Relaxed point defects in FeNi13O14 (C2/m)

Each is one defect in a periodic cell, named by the atoms that it adds and removes. Nearby atoms may have rearranged, and its site needn't be the most stable one. Unless it was free, the lattice is the bulk crystal's, which may come from another functional.

One Ni vacancy (Fe4Ni51O56, net moment 2 μB), relaxed in r2SCAN+U:
111
Lattice="1.6534 -5.9249 -8.1885 -1.6551 -5.9363 8.1964 -13.9368 -13.3568 16.3781" pbc="T T T"
O -0.646 -7.411 -4.267
Ni 0.799 -8.857 -4.135
Ni 0.798 -5.966 -4.14
Ni 0.828 -2.971 -4.101
Ni -1.071 -7.414 -2.33
Ni -2.95 -8.904 -0.587
O -1.473 -10.452 -0.288
O -1.556 -7.413 -0.299
O -1.471 -4.373 -0.295
Fe -0.003 -8.88 0.009
Fe -0.004 -5.949 0.007
Fe -0.069 -11.866 0.08
Fe -0.071 -2.966 0.072
Ni -4.728 -13.344 1.193
Ni -4.805 -10.372 1.172
O -3.417 -11.773 1.445
O -3.328 -8.888 1.468
Ni -1.914 -10.429 1.776
Ni -1.894 -7.411 1.759
Ni -1.912 -4.39 1.773
O -0.413 -8.886 2.045
O -0.413 -5.932 2.042
Ni -6.65 -14.828 2.929
O -5.205 -13.347 3.225
O -5.209 -10.377 3.231
Ni -3.707 -14.791 3.477
Ni -3.707 -11.907 3.472
Ni -3.751 -8.907 3.509
Ni -3.751 -5.925 3.508
O -2.278 -10.379 3.811
O -2.276 -7.415 3.804
O -2.278 -4.453 3.807
Ni -0.826 -5.924 4.094
O -7.084 -14.828 4.974
O -7.083 -11.868 4.97
Ni -5.615 -13.349 5.263
Ni -5.616 -10.382 5.263
Ni -5.616 -7.418 5.265
O -4.17 -14.847 5.569
O -4.17 -11.853 5.567
O -4.157 -8.899 5.564
O -4.156 -5.941 5.563
Ni -2.719 -10.391 5.832
Ni -2.703 -7.424 5.817
Ni -2.716 -4.453 5.831
O -8.95 -16.319 6.724
O -8.953 -13.348 6.721
Ni -7.492 -14.834 7.017
Ni -7.492 -11.864 7.015
O -6.04 -16.319 7.303
O -6.05 -13.348 7.312
O -6.041 -10.382 7.298
O -6.033 -7.419 7.31
Ni -4.605 -11.858 7.607
Ni -4.592 -5.969 7.649
Ni -4.595 -8.865 7.653
O -3.017 -7.417 7.822
O -10.811 -17.872 8.468
Ni -9.339 -16.323 8.778
Ni -9.342 -13.346 8.775
O -7.916 -17.809 9.07
O -7.9 -14.824 9.069
O -7.914 -11.87 9.066
O -7.921 -8.898 9.061
Ni -6.444 -13.349 9.365
Ni -6.46 -10.392 9.363
O -5.074 -8.99 9.634
O -4.984 -11.871 9.662
O -12.602 -19.193 10.209
Ni -11.218 -14.832 10.536
Ni -11.257 -20.761 10.557
Ni -11.205 -17.781 10.551
O -9.772 -19.29 10.829
O -9.768 -16.313 10.828
O -9.769 -13.352 10.826
O -9.77 -10.374 10.822
Ni -8.3 -17.804 11.122
Ni -8.307 -14.835 11.122
Ni -8.31 -11.864 11.123
O -6.855 -13.35 11.414
O -6.862 -10.392 11.423
O -11.657 -20.767 12.578
O -11.656 -17.8 12.582
O -11.658 -14.837 12.577
Ni -10.191 -19.284 12.871
Ni -10.184 -16.319 12.874
Ni -10.186 -13.353 12.874
Ni -10.189 -10.389 12.867
O -8.736 -14.832 13.167
O -8.736 -11.876 13.167
Ni -7.271 -10.39 13.457
O -13.519 -19.279 14.349
O -13.52 -22.267 14.351
O -13.524 -16.332 14.373
Ni -12.053 -20.772 14.622
Ni -12.051 -17.807 14.612
Ni -12.053 -14.841 14.611
Ni -12.05 -11.876 14.611
O -10.611 -16.313 14.919
O -10.608 -13.367 14.917
Ni -9.14 -14.837 15.217
Ni -9.142 -11.876 15.217
O -12.388 -20.771 16.693
O -12.469 -17.727 16.66
O -12.543 -14.839 16.662
Ni -10.999 -16.31 16.975
Ni -10.991 -13.363 16.976
O -14.256 -16.396 18.403
Ni -12.86 -17.818 18.739
O -13.31 -17.807 20.773
O -15.176 -19.286 22.568
